Relaxed structures from a DFT study of a free-standing (11-20) film of 6 cation layers cut from α (corundum, R-3c) Al2O3; indexed on a 4.8 × 4.8 × 13.0 Å cell, with 2 × (O replaced by NH) on each face per 36 Å² cell

They can include metastable forms, forms that only their symmetry keeps from distorting, and reference structures, such as a clean host or a free molecule. Many lattices were held, and may come from another functional. Learned potentials proposed many of the starting structures, and made any amorphous part.

A film (24 Al, 4 H, 4 N and 32 O atoms), relaxed in r2SCAN+rVV10:
64
Lattice="5.1177 0 0 0.7097 6.946 0 0 0 29.7" pbc="T T F"
H 3.29 5.534 6.986
H 2.404 4.225 7.349
N 2.906 5.004 7.766
O 1.75 0.829 8.083
O 4.558 2.559 8.203
Al 3.542 1.039 8.673
Al 1.755 6.203 8.821
Al 4.469 4.408 8.875
N 5.008 6.305 9.047
Al 1.052 2.26 9.08
O 1.141 4.037 9.502
O 2.692 1.848 9.996
O 0.197 1.663 10.519
O 3.755 4.158 10.529
O 2.452 6.287 10.506
Al 1.961 4.478 11.204
Al 4.229 5.933 11.192
Al 3.871 2.431 11.313
Al 1.645 1.037 11.391
O 3.413 0.647 12.031
O 2.072 2.836 12.079
O 0.537 5.223 12.123
O 3.088 5.221 12.701
O 0.86 0.662 12.983
O 4.622 2.812 12.952
Al 4.511 4.528 13.637
Al 4.19 1.018 13.675
Al 1.287 2.476 13.691
Al 1.662 5.897 13.654
O 1.193 4.173 14.392
O 4.974 6.262 14.377
O 2.74 1.745 14.579
O 0.181 1.745 15.121
O 3.752 4.173 15.309
O 2.415 6.262 15.323
Al 1.631 1.018 16.025
Al 3.846 2.476 16.009
Al 4.221 5.897 16.046
Al 1.952 4.528 16.063
O 3.419 0.662 16.717
O 2.063 2.812 16.749
O 5.647 5.221 16.999
O 4.631 2.836 17.621
O 3.095 5.223 17.577
O 0.854 0.647 17.669
Al 4.203 1.037 18.309
Al 1.312 2.432 18.387
Al 4.519 4.478 18.496
Al 1.67 5.933 18.508
O 2.756 1.663 19.181
O 1.196 4.158 19.171
O 5.01 6.287 19.194
O 5.251 1.848 19.704
O 3.699 4.037 20.198
Al 3.611 2.26 20.621
N 2.449 6.305 20.653
Al 1.91 4.408 20.825
Al 4.313 6.203 20.879
Al 0.983 1.039 21.027
O 1.999 2.559 21.497
O 4.309 0.829 21.617
N 5.464 5.004 21.934
H 4.962 4.225 22.351
H 0.73 5.534 22.714

A film (24 Al, 4 H, 4 N and 32 O atoms), relaxed in r2SCAN+rVV10:
64
Lattice="5.1177 0 0 0.7097 6.946 0 0 0 29.6" pbc="T T F"
H 3.296 5.535 6.994
H 2.409 4.226 7.357
N 2.912 5.005 7.775
O 1.756 0.831 8.09
O 4.564 2.561 8.21
Al 3.548 1.041 8.679
Al 1.761 6.205 8.828
Al 4.476 4.41 8.882
Al 1.058 2.262 9.087
N 5.015 6.307 9.051
O 1.146 4.038 9.511
O 2.698 1.85 10.003
O 0.203 1.665 10.526
O 3.761 4.16 10.536
O 2.457 6.29 10.514
Al 1.966 4.479 11.211
Al 4.233 5.933 11.203
Al 3.877 2.433 11.32
Al 1.65 1.04 11.399
O 3.418 0.649 12.038
O 2.079 2.837 12.087
O 0.543 5.226 12.13
O 3.095 5.223 12.708
O 0.865 0.667 12.993
O 4.628 2.811 12.96
Al 4.517 4.526 13.647
Al 4.193 1.023 13.683
Al 1.295 2.477 13.702
Al 1.666 5.901 13.658
O 1.202 4.176 14.395
O 4.976 6.267 14.381
O 2.744 1.743 14.594
O 0.183 1.748 15.14
O 3.759 4.163 15.314
O 2.42 6.274 15.323
Al 1.631 1.023 16.042
Al 3.846 2.466 16.032
Al 4.217 5.909 16.041
Al 1.964 4.535 16.066
O 3.419 0.673 16.75
O 2.063 2.814 16.756
O 5.643 5.218 16.972
O 3.092 5.221 17.536
O 0.868 0.675 17.71
O 4.625 2.803 17.686
Al 4.209 1.019 18.363
Al 1.287 2.461 18.383
Al 4.549 4.517 18.435
Al 1.703 5.941 18.545
O 1.202 4.143 19.123
O 4.989 6.292 19.133
O 2.751 1.74 19.244
O 0.212 1.785 19.902
O 3.841 4.137 20.138
N 2.366 6.234 20.386
Al 3.775 2.402 20.669
Al 1.725 1.111 20.757
Al 1.839 4.468 20.792
Al 4.22 6.061 20.765
O 3.477 0.784 21.489
O 2.125 2.837 21.481
N 5.469 5.136 21.942
H 5.035 4.411 22.51
H 0.745 5.799 22.606

A film (24 Al, 4 H, 4 N and 32 O atoms), relaxed in r2SCAN+rVV10:
64
Lattice="5.1177 0 0 0.7097 6.946 0 0 0 29.5" pbc="T T F"
H 2.894 4.618 7.003
H 3.722 6.005 7.098
N 3.287 5.281 7.668
O 0.803 0.633 8.128
O 4.57 2.687 8.12
Al 4.537 4.357 8.844
Al 1.8 5.949 8.817
Al 4.271 1.069 8.939
Al 1.203 2.361 8.852
N 1.273 4.183 9.223
O 4.915 6.28 9.471
O 2.716 1.687 9.706
O 0.178 1.732 10.364
O 3.767 4.124 10.476
O 2.436 6.274 10.486
Al 1.937 4.476 11.065
Al 1.642 1.011 11.225
Al 3.838 2.451 11.245
Al 4.207 5.9 11.174
O 3.422 0.668 11.922
O 2.062 2.796 11.9
O 0.546 5.194 12.072
O 3.112 5.198 12.636
O 0.866 0.659 12.853
O 4.629 2.794 12.86
Al 1.674 5.885 13.545
Al 4.201 1.006 13.576
Al 1.302 2.446 13.57
Al 4.541 4.504 13.561
O 1.22 4.141 14.288
O 4.992 6.254 14.284
O 2.749 1.727 14.475
O 0.191 1.724 15.026
O 3.775 4.143 15.216
O 2.43 6.256 15.213
Al 1.638 1.006 15.931
Al 3.856 2.445 15.925
Al 4.226 5.893 15.939
Al 1.975 4.513 15.955
O 3.428 0.657 16.64
O 2.073 2.793 16.647
O 0.538 5.199 16.864
O 3.104 5.203 17.429
O 0.878 0.656 17.601
O 4.636 2.783 17.578
Al 4.22 1 18.255
Al 1.298 2.441 18.276
Al 4.561 4.498 18.326
Al 1.713 5.922 18.435
O 1.213 4.123 19.015
O 5 6.273 19.024
O 2.762 1.72 19.136
O 0.224 1.765 19.795
O 3.853 4.117 20.03
N 2.377 6.215 20.277
Al 1.737 1.091 20.649
Al 3.787 2.382 20.562
Al 1.851 4.449 20.683
Al 4.231 6.041 20.656
O 3.488 0.764 21.381
O 2.137 2.818 21.372
N 5.481 5.116 21.833
H 5.047 4.393 22.402
H 0.757 5.781 22.497
